Relaxed surfaces of In7HfBGe7O28 (P1)

Miller indices refer to the conventional cell with roughly a = 6.6 Å, b = 10.0 Å, c = 9.7 Å, alpha = 61.1°, beta = 102.2°, gamma = 95.9°. A slab's termination, or an adsorbate's site, needn't be the most stable one. Unless it was free, the lattice is the bulk crystal's, which may come from another functional.

A (-212) slab (4 B, 28 Ge, 4 Hf, 28 In and 112 O atoms), relaxed in r2SCAN with the first 72 atoms held:
176
Lattice="10.5293 0 0 0.0374 17.4634 0 0 0 27.1588" pbc="T T F"
O 1.564 7.315 11.368
O 9.752 17.435 11.56
O 4.205 4.335 11.717
O 9.548 8.72 11.666
O 4.242 13.197 11.841
Ge 5.964 4.32 11.914
Ge 5.109 8.745 11.942
O 6.836 8.731 11.892
Ge 5.98 13.15 11.859
In 8.411 15.828 11.926
B 0.697 17.438 11.876
In 8.368 1.598 11.959
Hf 2.966 6.001 12.037
Ge 0.743 8.767 11.95
In 2.964 11.46 12.031
In 2.825 2.476 12.091
In 8.137 7.092 12.116
In 8.132 10.374 12.14
In 2.846 14.94 12.082
Ge 10.418 4.451 12.22
O 1.611 13.115 12.231
O 7.013 17.416 12.191
Ge 5.219 0.017 12.324
Ge 10.408 13.025 12.265
O 1.647 4.409 12.368
O 4.416 7.283 12.683
O 4.443 10.156 12.737
O 9.698 2.991 12.82
O 4.529 1.531 12.908
O 9.689 5.893 12.876
O 9.675 11.578 12.915
O 9.684 14.491 12.94
O 4.524 15.976 12.853
O 0.761 17.414 13.323
O 6.528 13.228 13.497
O 5.999 4.488 13.639
O 0.849 8.886 13.662
O 8.181 1.441 14.216
O 2.968 5.824 14.152
O 2.796 2.908 14.26
O 8.03 7.482 14.286
O 8.032 9.958 14.307
O 2.976 11.651 14.283
O 2.852 14.537 14.276
O 8.293 16.051 14.367
O 5.914 8.707 14.558
O 0.404 13.07 14.715
O 5.747 17.456 14.664
O 0.403 4.47 14.839
Ge 1.271 0.017 14.94
O 2.997 0.003 14.89
Ge 7.434 0.039 14.949
Ge 2.142 4.422 14.858
In 4.573 7.1 14.924
B 7.388 8.71 14.875
Ge 2.163 13.056 14.912
In 9.655 2.732 15.03
In 4.567 10.333 14.958
Hf 9.694 14.737 15.035
In 4.294 1.646 15.138
In 9.538 6.212 15.081
In 9.553 11.212 15.09
In 4.336 15.828 15.114
O 8.302 4.387 15.23
O 3.175 8.688 15.189
Ge 6.617 13.187 15.218
Ge 6.57 4.297 15.263
Ge 1.418 8.753 15.323
O 8.376 13.145 15.366
O 0.605 1.428 15.736
O 0.615 16.018 15.681
O 5.897 11.727 15.818
O 2.894 5.001 7.618
O 2.83 13.987 7.68
O 2.684 8.666 8.118
O 5.555 1.382 8.242
O 0.067 5.853 8.231
O 0.128 2.848 8.388
In 1.917 6.811 8.377
O 5.815 9.804 8.381
O 0.204 11.614 8.446
O 8.131 4.329 8.546
O 8.103 13.076 8.541
O 10.512 14.602 8.489
O 5.634 16.052 8.483
O 2.994 17.454 8.495
O 5.568 7.449 8.636
O 0.316 17.376 8.708
Ge 9.965 4.375 8.825
In 1.779 15.597 8.767
Ge 4.689 0.051 8.929
In 1.705 10.24 8.944
Ge 9.944 13.042 8.945
O 0.204 8.668 9.011
O 5.446 13.184 9.033
In 1.579 1.599 9.136
In 6.818 2.714 9.091
O 5.424 4.342 9.089
Ge 3.633 4.446 9.063
In 6.834 5.98 9.103
B 5.341 8.713 9.068
In 6.787 11.378 9.106
Ge 3.601 13.316 9.066
Hf 6.852 14.688 9.094
Ge 9.405 17.418 9.611
Ge 9.204 8.723 9.695
O 8.372 16.01 9.739
O 8.406 1.389 9.779
O 3.02 2.931 9.841
O 3.065 11.776 9.751
O 8.341 7.243 9.896
O 8.403 10.25 9.919
O 3.113 5.86 10.03
O 3.242 14.763 10.064
O 4.619 8.937 10.288
O 9.86 4.449 10.596
O 4.615 0.182 10.674
O 9.633 13.121 10.71
O 6.781 14.555 11.122
O 1.456 10.188 11.237
O 6.685 11.69 11.242
O 1.263 1.248 11.306
O 6.788 2.903 11.292
O 6.73 5.745 11.289
O 1.296 16.243 11.305
O 0.66 7.296 15.923
O 5.936 14.606 15.934
O 5.921 2.834 15.955
O 0.698 10.205 15.98
O 5.936 5.731 16.05
O 7.758 8.758 16.281
O 2.741 4.338 16.496
O 7.941 0.258 16.568
O 2.393 13.027 16.624
O 4.185 7.119 16.978
O 3.896 16.057 17.082
O 4.191 1.155 17.245
O 9.66 14.55 17.17
O 9.545 2.914 17.257
O 9.493 5.815 17.277
O 9.551 11.656 17.286
O 4.39 9.999 17.367
Ge 8.632 4.343 17.503
Ge 8.696 13.142 17.488
In 0.708 1.586 17.92
B 3.699 17.308 17.917
O 2.111 0.014 17.959
Ge 7.904 8.744 18.005
In 5.754 11.479 18.024
In 0.829 15.87 17.956
In 5.64 2.402 18.114
In 0.551 7.07 18.051
Ge 3.76 8.49 18.062
O 1.99 8.685 18.113
In 0.619 10.389 18.099
O 7.135 13.139 18.129
O 7.05 4.343 18.151
Hf 5.577 6.152 18.154
Ge 8.018 0.008 18.31
Ge 2.648 4.354 18.252
O 9.723 8.739 18.381
Ge 2.642 13.066 18.362
In 5.41 15.299 18.35
O 7.241 7.187 18.475
O 9.888 17.447 18.484
O 4.446 4.323 18.586
O 4.435 13.17 18.574
O 7.194 10.16 18.712
O 7.37 15.924 18.691
O 1.895 5.802 18.849
O 7.268 1.457 18.941
O 1.811 2.977 18.867
O 1.966 11.586 19.004
O 1.76 14.419 18.992
O 4.416 17.036 19.096
O 4.618 7.605 19.303
